Relaxed structures: amorphous SiO2/HfO2 with an oxide layer of 75% Nb and 25% P

Each slab has the added oxide between SiO2 below and HfO2 above. Learned potentials melted, quenched and relaxed it. DFT then relaxed only its middle, for up to 12 steps.

A slab (Hf24Nb6O116P2Si24), relaxed in r2SCAN:
172
Lattice="10.5 0 0 0 10.5 0 0 0 30" pbc="T T F"
O 9.89 1.242 5.229
O 2.17 0.05 5.269
O 4.675 0.869 5.295
O 7.197 1.579 5.472
O 4.207 8.718 5.631
O 5.341 3.475 5.75
Si 0.76 0.581 5.922
Si 3.661 10.243 5.899
Si 5.706 1.906 6.014
O 4.379 6.017 6.008
O 2.787 3.875 6.111
Si 8.631 1.666 6.222
Si 4.265 4.461 6.464
Si 4.683 7.5 6.621
O 0.191 9.733 6.629
O 1.183 1.843 6.847
O 8.65 3.185 6.811
O 0.354 4.46 6.779
O 6.298 7.531 6.883
Si 1.56 3.396 7.059
O 8.454 5.859 7.186
Si 9.352 4.511 7.415
O 8.646 0.603 7.464
O 3.704 10.429 7.524
O 5.608 1.663 7.631
Si 7.62 7.162 7.77
O 8.622 8.437 7.767
Si 9.533 9.768 7.771
O 3.813 7.754 7.977
O 4.452 4.374 8.088
Si 4.726 0.668 8.555
O 2.054 3.38 8.604
O 1.265 8.247 8.861
O 9.582 4.357 9.011
Si 2.674 7.386 9.045
O 2.486 5.811 9.092
Si 3.212 4.359 9.16
O 7.225 6.83 9.293
O 9.925 10.028 9.346
O 5.628 10.064 9.361
O 3.803 1.369 9.683
O 0.04 2.189 9.695
Si 9.992 0.884 10.217
Si 1.404 8.831 10.417
Si 10.06 4.523 10.517
O 2.831 7.995 10.573
O 1.687 10.446 10.632
O 3.612 4.006 10.672
O 10.242 6.111 10.826
Si 7.002 6.904 10.891
Si 5.564 9.601 10.938
Si 3.124 0.693 10.999
O 5.827 8.015 11.123
O 0.961 4.003 11.191
O 6.65 5.361 11.347
O 9.02 0.879 11.484
O 8.928 3.951 11.49
O 0.239 8.527 11.464
O 4.136 10.064 11.549
O 8.273 7.462 11.731
O 6.647 10.473 11.75
Si 9.875 7.226 11.945
O 2.87 1.805 12.116
O 6.915 2.621 12.092
Si 7.481 4.177 12.126
Si 7.605 1.145 12.239
Nb 2.427 3.676 12.191
O 3.14 5.187 13.053
O 10.28 6.942 13.473
O 7.689 4.741 13.613
O 7.905 0.89 13.83
O 1.564 3.216 13.949
O 9.467 9.435 14.242
O 10.272 1.327 14.296
P 9.113 0.342 14.657
O 5.481 4.266 14.858
Hf 3.808 5.25 14.89
O 1.538 9.41 15.032
Si 0.835 2.328 15.071
Si 7.011 4.824 15.077
Hf 0.064 7.857 15.252
O 1.951 1.296 15.747
O 6.95 6.319 15.694
O 4.261 6.912 15.716
O 3.85 10.206 15.789
O 7.939 3.866 16.017
P 2.313 10.308 15.967
O 8.748 0.469 16.113
O 10.131 5.874 16.077
O 0.104 3.111 16.251
O 2.978 4.166 16.307
O 1.64 7.451 16.685
O 9.462 8.373 16.757
Nb 9.447 4.528 17.013
O 6.507 8.999 16.951
O 4.67 1.781 17.085
Hf 5.68 7.049 17.056
Nb 5.095 10.259 17.377
O 2.016 9.98 17.461
Nb 4.178 3.489 17.566
O 5.417 4.938 17.552
O 4.197 8.622 17.841
Hf 8.515 9.688 17.765
O 6.892 0.689 18.033
O 8.178 5.438 18.137
Nb 2.18 8.11 18.279
O 9.852 0.227 18.764
O 2.849 3.636 18.949
O 10.444 4.129 18.89
O 3.15 6.524 18.882
O 4.829 0.293 19.226
O 5.833 6.837 19.2
O 0.639 7.057 19.231
O 5.346 3.247 19.36
Hf 6.718 4.996 19.469
Hf 1.604 5.241 19.56
O 8.558 8.555 19.628
Nb 6.565 1.526 19.718
O 7.805 3.044 19.748
O 2.693 8.861 20.146
Hf 9.544 7.144 20.583
O 7.687 0.494 20.682
Hf 9.506 3.652 20.692
O 8.286 5.442 20.733
Hf 4.356 6.948 20.652
Hf 9.629 10.459 20.668
Hf 3.866 3.291 20.849
O 2.818 1.642 20.916
Hf 3.754 10.364 20.883
O 2.93 5.171 21.038
O 10.329 1.824 21.174
O 0.291 5.231 21.197
O 5.471 5.25 21.197
O 5.376 1.691 21.293
O 5.109 8.73 21.276
O 0.063 8.767 21.307
O 4.188 3.49 22.896
O 9.439 3.484 22.892
O 4.181 6.999 22.9
O 9.433 6.994 22.892
O 4.179 10.497 22.897
O 9.43 10.494 22.89
O 1.466 3.491 23.084
O 6.716 3.492 23.084
O 1.459 6.993 23.091
O 6.708 6.995 23.093
O 1.457 10.495 23.091
O 6.707 10.493 23.092
Hf 0.345 1.743 23.376
Hf 5.595 1.744 23.379
Hf 0.35 5.239 23.375
Hf 5.599 5.241 23.38
Hf 0.344 8.744 23.377
Hf 5.592 8.745 23.385
Hf 2.932 3.491 24.478
Hf 8.184 3.489 24.475
Hf 2.93 6.994 24.482
Hf 8.183 6.992 24.477
Hf 2.928 10.495 24.481
Hf 8.18 10.492 24.477
O 9.473 1.738 24.85
O 4.227 5.243 24.849
O 9.478 5.238 24.843
O 9.474 8.744 24.847
O 1.781 1.747 24.906
O 4.223 1.744 24.853
O 7.033 1.745 24.905
O 1.786 5.241 24.904
O 7.039 5.24 24.905
O 1.781 8.744 24.904
O 4.222 8.749 24.857
O 7.034 8.743 24.907

A slab (Hf24Nb6O116P2Si24), relaxed in r2SCAN:
172
Lattice="10.5 0 0 0 10.5 0 0 0 30" pbc="T T F"
O 2.688 8.373 5.284
O 5.634 8.903 5.323
O 8.114 7.74 5.381
O 8.917 5.226 5.616
O 0.233 7.231 5.605
O 9.83 2.774 5.828
O 7.098 3.295 6.032
O 2.514 5.866 5.953
Si 9.237 6.753 6.044
Si 4.132 8.754 5.985
O 1.936 1.716 6.104
Si 1.753 7.309 6.131
Si 7.04 8.724 6.128
O 4.581 2.198 6.293
Si 8.638 3.799 6.329
O 4.945 4.82 6.274
O 7.721 10.191 6.347
O 3.812 10.216 6.593
O 10.269 0.332 6.7
Si 0.407 1.832 6.655
Si 5.612 3.394 6.697
Si 3.354 1.25 6.805
Si 3.883 5.871 6.849
O 4.424 7.41 6.874
Si 8.854 0.055 7.459
O 6.888 8.104 7.649
O 9.16 6.843 7.667
O 1.863 7.658 7.751
O 8.757 3.938 7.956
O 0.353 2.418 8.194
O 8.46 1.379 8.309
O 5.71 3.415 8.302
O 3.043 1.366 8.373
O 3.432 5.638 8.404
Si 8.254 7.881 8.521
O 9.001 9.326 8.504
Si 9.342 2.672 8.787
Si 2.546 6.866 9.029
Si 5.633 3.026 9.919
O 1.417 6.102 9.903
O 7.815 7.287 9.922
Si 3.116 1.231 9.966
O 3.398 7.811 10.032
O 9.244 3.143 10.296
O 3.842 10.34 10.308
O 6.878 2.04 10.422
O 4.188 2.404 10.357
O 1.587 1.253 10.601
O 5.803 4.36 10.857
O 9.601 5.734 11.029
Si 4.081 8.919 11.017
Si 8.234 2.367 11.323
Si 0.692 5.859 11.304
Si 8.385 6.712 11.289
O 5.655 8.639 11.336
O 9.361 1.217 11.726
Si 0.499 0.857 11.788
O 0.451 9.739 11.882
O 1.129 4.565 12.14
O 8.86 8.091 12.106
O 7.249 6.067 12.214
O 0.862 7.188 12.213
Si 6.532 4.58 12.303
O 7.68 3.419 12.434
O 3.33 9.027 12.469
Si 10.439 8.426 12.611
O 6.821 0.16 12.903
Nb 6.791 8.96 12.922
O 1.165 1.503 13.105
Nb 1.069 3.359 13.632
O 5.559 4.686 13.582
O 3.165 3.36 13.677
O 5.353 8.439 14.007
Si 3.808 8.956 14.017
O 9.793 3.051 14.065
O 10.421 8.519 14.223
O 7.979 8.627 14.533
O 2.857 7.774 14.642
Nb 4.336 3.93 14.898
O 3.795 10.32 14.873
O 5.512 2.524 15.256
O 1.131 4.017 15.343
P 9.284 8.545 15.317
O 3.457 5.595 15.71
O 8.474 4.794 15.78
P 3.088 7.072 16.038
Nb 9.755 3.446 16.059
O 9.346 7.255 16.121
O 9.559 9.77 16.137
Hf 4.611 0.996 16.238
O 3.307 2.749 16.293
O 8.812 1.978 16.629
O 4.347 7.72 16.587
O 0.909 1.662 16.91
O 1.863 7.342 16.878
Nb 7.863 6.133 17.052
O 6.932 7.686 17.054
O 5.845 0.028 17.446
Si 2.357 2.087 17.447
O 6.317 4.947 17.397
Hf 9.858 0.558 17.696
O 10.426 4.056 17.723
O 3.301 0.831 17.805
Hf 5.384 8.435 18.174
O 0.314 9.551 18.707
O 5.304 2.739 18.789
O 2.382 3.054 18.762
O 3.413 8.922 18.766
O 8.233 10.268 18.759
O 8.154 5.807 18.855
O 0.148 6.458 18.92
O 7.709 2.817 19.017
O 2.657 6.11 18.982
Hf 1.528 7.984 19.014
Nb 6.478 4.336 19.214
Hf 1.172 4.716 19.165
Hf 6.519 0.927 19.274
O 5.426 6.791 19.384
O 10.142 1.388 19.649
O 5.712 9.545 19.851
Hf 3.779 2.726 20.366
Hf 9.305 9.697 20.417
Hf 9.082 2.8 20.503
O 5.048 4.455 20.515
Hf 3.903 6.199 20.482
Hf 9.299 6.463 20.49
Hf 3.824 9.969 20.494
O 10.285 4.474 20.585
O 5.061 1.185 20.699
O 0.084 8.093 20.724
O 8.058 8.085 20.829
O 2.578 1.046 20.891
O 2.552 4.477 20.927
O 7.687 4.535 20.905
O 2.788 8.031 20.931
O 7.88 1.016 20.966
O 3.77 2.794 22.573
O 9.022 2.786 22.575
O 3.777 6.286 22.573
O 9.025 6.289 22.572
O 3.775 9.784 22.575
O 9.024 9.786 22.574
O 1.246 2.787 22.77
O 6.496 2.788 22.769
O 1.252 6.289 22.764
O 6.5 6.289 22.772
O 1.249 9.788 22.77
O 6.499 9.787 22.766
Hf 2.361 1.038 23.059
Hf 7.613 1.038 23.058
Hf 2.364 4.539 23.056
Hf 7.612 4.538 23.058
Hf 2.368 8.039 23.058
Hf 7.617 8.038 23.059
Hf 5.025 2.788 24.156
Hf 10.276 2.786 24.158
Hf 5.03 6.287 24.158
Hf 10.282 6.287 24.154
Hf 5.032 9.786 24.157
Hf 10.28 9.785 24.158
O 3.736 1.043 24.527
O 8.985 1.038 24.531
O 3.733 4.541 24.533
O 8.985 4.541 24.529
O 3.741 8.037 24.532
O 8.991 8.039 24.532
O 0.925 1.036 24.585
O 6.176 1.036 24.581
O 0.926 4.538 24.58
O 6.175 4.536 24.583
O 0.932 8.036 24.581
O 6.182 8.039 24.584

A slab (Hf24Nb6O116P2Si24), relaxed in r2SCAN:
172
Lattice="10.5 0 0 0 10.5 0 0 0 30" pbc="T T F"
O 8.064 9.692 5.236
O 6.904 7.275 5.477
O 8.141 2.042 5.677
O 1.685 6.778 5.747
O 1.143 9.414 5.741
O 9.667 7.594 5.752
O 4.306 6.373 5.873
Si 8.178 8.204 5.941
O 1.596 1.596 6.055
O 2.412 4.269 6.115
Si 8.206 0.493 6.231
Si 0.683 7.931 6.275
O 10.346 3.455 6.43
Si 2.838 5.842 6.401
Si 5.647 7.048 6.529
Si 0.858 0.258 6.623
O 9.749 0.4 6.745
Si 1.409 3.101 6.688
Si 8.802 3.103 6.754
O 8.108 4.556 6.929
O 6.993 0.261 7.326
O 5.395 8.51 7.259
O 7.948 8.412 7.562
O 6.148 6.028 7.678
O 0.767 7.976 7.905
O 2.857 6.079 7.995
Si 6.639 9.309 7.994
O 1.36 10.481 8.146
O 8.52 2.298 8.15
Si 7.375 5.182 8.246
O 1.627 2.932 8.275
Si 0.899 9.18 8.996
O 6.852 3.969 9.18
O 8.104 6.17 9.334
Si 7.532 2.512 9.449
Si 2.611 6.745 9.443
O 6.292 9.441 9.552
O 6.272 1.52 9.747
Si 1.623 3.8 9.729
O 2.141 8.301 9.712
O 1.695 5.459 9.966
O 4.109 6.835 10.05
O 10.312 9.296 10.153
O 0.142 3.478 10.291
Si 5.951 0.161 10.555
O 8.468 2.231 10.739
O 2.754 3.233 10.721
Si 7.849 6.478 10.923
O 4.427 0.125 11.145
O 4.958 4.54 11.14
Si 4.803 6.151 11.312
Si 9.935 2.522 11.366
O 6.31 6.762 11.395
O 8.689 7.772 11.389
Si 10.139 8.431 11.554
O 0.378 1.252 11.697
O 8.45 5.206 11.703
O 0.805 7.328 11.908
O 6.859 10.454 11.88
Nb 3.657 3.842 12.361
O 3.646 6.12 12.506
Si 3.715 0.448 12.568
O 2.287 10.219 12.714
O 9.71 3.215 12.8
O 10.224 9.493 12.759
Si 0.728 0.253 12.927
O 3.537 1.99 12.878
Si 9.025 4.639 13.093
O 2.049 4.391 13.254
Nb 1.465 6.199 13.318
Si 6.58 0.285 13.422
O 6.921 1.829 13.673
O 5.139 3.84 13.662
O 10.224 5.574 13.666
O 4.924 0.05 13.769
O 7.765 4.373 14.057
Si 6.537 3.326 14.246
O 7.408 9.665 14.252
O 0.466 0.857 14.391
O 8.592 7.481 14.643
O 1.694 7.026 14.928
O 6.011 7.671 14.915
P 7.456 8.298 15.034
O 2.71 0.215 15.463
O 6.413 3.198 15.837
Nb 4.455 0.406 15.987
O 6.437 0.583 16.169
Hf 0.894 0.518 16.262
O 9.424 10.459 16.392
O 3.672 6.817 16.522
O 7.358 8.636 16.6
O 1.206 2.56 16.75
O 1.221 8.973 16.717
O 1.405 5.113 16.819
Nb 5.411 7.311 16.774
O 4.147 1.853 17.012
Nb 1.786 7.281 16.968
O 4.499 9.341 17.016
O 6.177 5.727 17.119
Nb 7.864 0.108 17.256
O 8.831 5.132 17.256
Hf 7.233 3.968 17.374
P 1.487 3.808 17.549
O 8.206 2.047 17.745
O 2.747 3.722 18.444
O 0.545 6.968 18.546
O 2.763 7.825 18.628
O 0.239 0.796 18.749
O 5.514 7.745 18.736
O 5.754 3.444 18.794
O 0.386 3.85 18.766
O 2.847 0.378 18.861
O 5.385 0.46 19.022
Hf 9.494 5.773 18.977
Hf 4.104 2.104 19.058
O 7.919 10.12 19.111
Hf 4.101 9.278 19.189
Hf 9.498 2.226 19.355
O 8.333 4.129 19.549
O 8.224 7.03 19.768
Hf 1.445 0.346 20.392
Hf 6.477 7.266 20.434
Hf 1.609 7.463 20.39
Hf 6.7 0.392 20.502
O 2.733 2.271 20.571
Hf 6.682 3.673 20.554
Hf 1.727 4.075 20.561
O 2.702 5.731 20.608
O 7.967 1.942 20.655
O 2.849 9.129 20.762
O 0.125 5.547 20.864
O 5.764 5.499 20.916
O 0.328 9.119 20.896
O 5.617 9.109 20.924
O 0.207 2.123 20.988
O 5.407 2.08 20.964
O 1.397 0.344 22.602
O 6.646 0.35 22.61
O 6.652 3.847 22.611
O 1.397 3.85 22.603
O 1.401 7.346 22.603
O 6.652 7.34 22.608
O 4.121 0.349 22.805
O 9.367 0.347 22.795
O 4.122 3.846 22.797
O 9.373 3.85 22.808
O 4.125 7.346 22.805
O 9.373 7.35 22.8
Hf 5.237 2.099 23.094
Hf 10.482 2.096 23.083
Hf 5.239 5.596 23.091
Hf 10.488 5.601 23.088
Hf 5.235 9.098 23.091
Hf 10.486 9.1 23.085
Hf 2.646 0.346 24.19
Hf 7.9 0.346 24.192
Hf 2.649 3.846 24.187
Hf 7.901 3.848 24.198
Hf 2.649 7.346 24.191
Hf 7.902 7.347 24.193
O 1.35 2.096 24.556
O 3.791 2.101 24.615
O 6.603 2.101 24.57
O 9.045 2.092 24.611
O 1.351 5.602 24.566
O 3.793 5.592 24.61
O 6.603 5.596 24.569
O 9.047 5.602 24.616
O 1.354 9.098 24.56
O 3.795 9.096 24.616
O 6.606 9.096 24.561
O 9.048 9.099 24.613

A slab (Hf24Nb6O116P2Si24), relaxed in r2SCAN:
172
Lattice="10.5 0 0 0 10.5 0 0 0 30" pbc="T T F"
O 3.106 8.949 5.189
O 0.48 10.253 5.218
O 5.95 8.423 5.34
O 4.925 0.256 5.669
O 8.492 9.428 5.777
O 8.967 1.576 5.918
Si 4.584 9.181 5.867
Si 1.683 9.349 5.912
O 7.892 6.78 6.015
Si 9.61 0.079 6.096
Si 7.364 8.308 6.184
O 0.907 7.991 6.305
O 6.48 2.259 6.432
O 8.209 4.13 6.608
O 10.202 5.732 6.728
Si 8.014 2.541 6.84
Si 5.309 1.259 6.873
Si 8.597 5.654 6.959
O 3.987 2.076 7.242
O 2.145 10.183 7.224
Si 0.682 6.831 7.383
O 4.511 8.769 7.461
O 10.131 0.107 7.654
O 2.105 6.207 7.755
O 7.072 8.589 7.767
O 5.833 0.377 8.136
Si 1.116 0.447 8.217
O 1.533 2.036 8.202
O 8.243 2.182 8.412
Si 3.064 2.583 8.44
Si 5.747 9.278 8.406
O 3.358 4.165 8.508
O 8.265 6.064 8.509
O 0.012 7.313 8.788
Si 2.675 5.5 9.075
O 3.789 6.594 9.55
Si 9.212 6.776 9.608
O 1.314 10.418 9.724
O 3.548 2.005 9.871
O 5.715 8.8 9.891
Si 7.706 2.201 9.972
O 6.118 2.356 9.991
O 8.354 7.992 10.28
O 1.754 5.114 10.378
O 6.19 6.477 10.721
Si 6.809 7.968 10.687
O 8.101 0.846 10.843
Si 4.85 1.643 10.805
O 8.392 3.446 10.781
O 9.569 5.779 10.825
Si 4.59 6.565 10.939
Si 1.175 10.37 11.325
O 4.922 0.224 11.374
O 3.977 5.22 11.618
O 10.142 9.935 11.636
Si 9.256 4.449 11.692
Si 2.301 5.186 11.926
O 1.387 1.333 12.036
O 4.18 7.706 11.996
O 2.079 9.226 11.961
Si 8.926 0.339 12.141
O 4.826 2.684 12.139
O 0.175 3.743 12.107
O 6.571 8.609 12.149
O 1.893 6.625 12.563
Si 2.775 8.016 12.732
Si 0.43 2.323 12.894
O 9.456 1.612 12.983
O 2.571 4.029 13.03
O 6.121 5.127 12.994
O 8.639 4.881 13.142
Nb 4.556 4.012 13.319
O 8.214 9.868 13.309
P 7.264 8.679 13.485
O 7.901 7.287 13.711
Si 7.397 5.646 13.834
O 2.99 8.405 14.3
O 0.896 2.557 14.426
O 4.13 5.645 14.638
O 6.236 8.932 14.576
O 5.133 3.28 14.991
O 0.729 9.636 14.99
O 6.976 5.484 15.382
O 8.822 9.882 15.942
Nb 2.095 8.447 16.008
Nb 5.125 5.426 16.102
O 1.764 6.801 16.203
P 10.258 10.017 16.152
O 5.581 0.55 16.344
Nb 1.286 2.431 16.258
O 3.086 1.994 16.368
Nb 5.56 9.136 16.405
O 0.156 0.963 16.664
O 5.054 7.181 16.66
Nb 5.076 2.342 16.784
O 0.551 3.818 17.125
O 3.651 9.221 17.1
O 4.081 4.245 17.216
O 0.441 9.094 17.245
O 6.624 3.337 17.272
O 6.94 8.763 17.433
O 4.782 2.109 18.663
O 1.981 2.698 18.991
O 9.084 2.737 18.992
O 9.011 5.246 18.999
O 1.938 0.014 19.131
O 9.049 0.008 19.112
Hf 7.428 3.945 19.104
O 2.032 5.208 19.123
O 1.945 7.988 19.059
O 9.081 7.999 19.131
O 5.556 4.987 19.163
O 5.48 10.056 19.161
Hf 0.273 3.931 19.262
Hf 3.641 3.911 19.316
Hf 3.537 9.281 19.264
Hf 0.255 9.152 19.439
Hf 7.465 9.249 19.359
O 4.023 7.626 20.347
O 7.034 2.417 20.398
Hf 5.393 1.184 20.528
O 7.049 7.639 20.498
Hf 1.966 1.393 20.605
Hf 8.993 1.395 20.552
Hf 9.034 6.54 20.556
Hf 2.025 6.576 20.553
Hf 5.54 6.314 20.664
O 0.245 2.51 20.817
O 3.771 2.484 20.862
O 0.288 7.701 20.903
O 7.348 5.131 21.033
O 0.235 5.199 20.98
O 3.688 10.405 21.024
O 7.26 10.468 21.043
O 3.73 5.174 21.056
O 0.225 10.47 21.061
O 1.994 1.082 22.701
O 5.495 1.082 22.704
O 8.995 1.083 22.704
O 1.996 6.334 22.71
O 5.495 6.33 22.707
O 8.998 6.334 22.707
O 1.998 3.807 22.899
O 5.497 3.803 22.901
O 8.998 3.807 22.904
O 1.998 9.055 22.902
O 5.498 9.053 22.899
O 8.996 9.055 22.901
Hf 0.247 4.922 23.192
Hf 3.748 4.92 23.189
Hf 7.248 4.919 23.189
Hf 0.246 10.17 23.185
Hf 3.749 10.168 23.184
Hf 7.248 10.17 23.187
Hf 1.997 2.332 24.287
Hf 5.496 2.331 24.29
Hf 8.997 2.332 24.29
Hf 1.996 7.584 24.294
Hf 5.497 7.582 24.291
Hf 8.996 7.583 24.291
O 0.247 1.037 24.657
O 3.747 1.036 24.655
O 7.248 1.036 24.661
O 0.25 3.477 24.714
O 3.747 3.478 24.715
O 7.246 3.477 24.716
O 0.246 6.288 24.665
O 3.748 6.287 24.663
O 7.247 6.287 24.66
O 0.246 8.73 24.714
O 3.748 8.729 24.715
O 7.245 8.728 24.715

A slab (Hf24Nb6O116P2Si24), relaxed in r2SCAN:
172
Lattice="10.5 0 0 0 10.5 0 0 0 30" pbc="T T F"
O 5.563 3.87 5.214
O 8.309 4.967 5.228
O 2.836 3.386 5.448
O 0.028 6.51 5.487
O 0.514 9.245 5.603
O 0.252 3.848 5.711
O 1.137 1.319 5.905
Si 7.028 4.199 5.915
Si 9.777 5.136 5.95
O 6.629 0.207 6.108
O 9.182 0.542 6.127
O 7.637 2.713 6.124
Si 4.324 3.213 6.09
O 4.456 1.588 6.218
Si 1.472 2.885 6.184
Si 0.607 7.782 6.317
O 4.326 9.26 6.267
Si 0.201 0.11 6.438
Si 7.81 1.194 6.623
O 2.194 7.564 6.636
Si 5.103 0.162 6.66
O 6.644 5.121 7.211
Si 3.623 8.075 7.206
O 4.559 6.758 7.42
O 4.365 4.037 7.512
O 9.522 5.233 7.537
O 10.154 7.907 7.641
O 1.792 2.909 7.776
Si 5.218 5.362 7.979
O 0.399 10.289 8.06
O 7.838 1.337 8.225
O 5.194 0.178 8.268
O 3.38 8.829 8.632
Si 9.674 6.248 8.734
Si 10.381 8.952 8.873
O 9.815 2.834 9.02
Si 0.958 2.792 9.222
O 6.13 8.477 9.239
O 8.257 6.615 9.331
O 8.783 9.018 9.262
Si 4.79 9.461 9.267
O 5.552 5.53 9.516
O 0.551 6.344 9.527
Si 8.574 1.879 9.574
Si 7.593 8.07 9.846
O 1.353 1.414 9.967
O 1.311 4.021 10.197
O 0.632 9.28 10.266
O 7.318 2.535 10.364
O 9.371 0.815 10.528
O 3.23 5.663 10.539
Si 1.61 5.529 10.705
O 4.336 9.9 10.701
Si 0.431 0.365 10.822
Si 4.793 5.375 10.951
O 5.127 3.829 11.362
O 7.483 7.996 11.425
Si 6.248 2.645 11.611
O 5.533 1.231 11.981
O 5.355 6.513 11.953
O 1.181 6.109 12.083
Si 4.714 10.337 12.221
O 0.828 0.437 12.354
Si 6.361 7.675 12.606
O 7.179 3.063 12.837
O 5.563 9.091 12.815
O 3.344 0.032 13.022
O 1.462 8.618 13.268
O 9.615 5.799 13.525
Si 1.799 10.194 13.469
Nb 0.633 6.998 13.87
O 7.097 7.2 13.913
Si 6.861 3.191 14.411
O 5.233 3.117 14.587
O 1.514 0.17 14.949
O 7.315 4.634 14.851
Nb 8.489 6.148 15.001
O 1.931 6.389 14.991
O 7.496 1.857 15.103
O 9.829 7.74 15.05
O 2.903 2.651 15.218
O 9.952 1.966 15.474
P 4.352 2.513 15.733
O 4.813 1.055 15.847
O 8.826 10.315 15.854
P 8.686 1.333 15.99
O 9.558 5.127 16.152
Hf 1.488 1.696 16.275
Hf 3.366 7.113 16.295
O 3.973 8.989 16.251
O 4.949 6.084 16.443
O 7.695 7.036 16.791
O 4.531 3.254 17.027
Hf 8.651 8.797 17.197
O 6.644 9.561 17.172
Nb 4.975 10.17 17.335
O 8.331 1.694 17.437
O 0.568 3.005 17.475
O 7.458 4.154 17.525
O 2.731 1.249 17.716
Nb 9.603 4.071 17.805
Hf 6.382 5.83 17.842
O 10.318 7.892 17.778
O 2.75 7.186 18.059
O 5.446 1.198 18.646
Hf 7.006 2.626 18.926
O 10.155 5.363 18.889
Hf 3.671 2.641 19.006
O 2.373 4.058 19.091
O 4.662 9.305 19.053
O 8.935 9.497 19.081
O 4.995 6.67 19.204
O 5.406 3.854 19.266
O 1.815 9.222 19.449
O 8.813 3.316 19.493
Nb 0.071 8.001 19.644
O 7.219 5.873 19.7
Nb 3.409 7.747 19.804
O 1.546 6.879 20.228
O 0.075 1.137 20.513
O 3.482 1.225 20.489
O 7.196 1.27 20.477
O 9.408 7.004 20.624
Hf 8.846 5.036 20.749
Hf 5.417 10.454 20.69
Hf 8.858 0.111 20.795
Hf 1.752 0.162 20.818
Hf 1.971 4.974 20.791
Hf 5.4 5.251 20.798
O 3.661 6.447 21.18
O 7.005 9.359 21.243
O 3.732 3.935 21.281
O 0.182 4.209 21.322
O 0.041 9.243 21.283
O 3.698 9.183 21.282
O 7.078 4.081 21.366
O 1.87 5.195 22.93
O 5.369 5.194 22.93
O 8.872 5.199 22.936
O 1.861 10.444 22.916
O 5.366 10.442 22.916
O 8.865 10.446 22.917
O 1.865 2.668 23.121
O 5.368 2.667 23.118
O 8.868 2.671 23.124
O 1.87 7.915 23.113
O 5.368 7.913 23.114
O 8.869 7.917 23.122
Hf 0.118 3.785 23.417
Hf 3.618 3.783 23.41
Hf 7.118 3.785 23.415
Hf 0.12 9.033 23.398
Hf 3.619 9.031 23.396
Hf 7.117 9.03 23.4
Hf 1.865 1.193 24.504
Hf 5.366 1.193 24.503
Hf 8.865 1.193 24.506
Hf 1.871 6.448 24.511
Hf 5.369 6.446 24.512
Hf 8.871 6.45 24.518
O 0.116 2.339 24.939
O 3.616 2.34 24.933
O 7.115 2.34 24.937
O 0.126 5.152 24.893
O 3.621 5.151 24.884
O 7.119 5.152 24.89
O 0.123 7.596 24.932
O 3.619 7.596 24.932
O 7.117 7.594 24.933
O 0.113 10.398 24.873
O 3.616 10.4 24.868
O 7.115 10.398 24.872
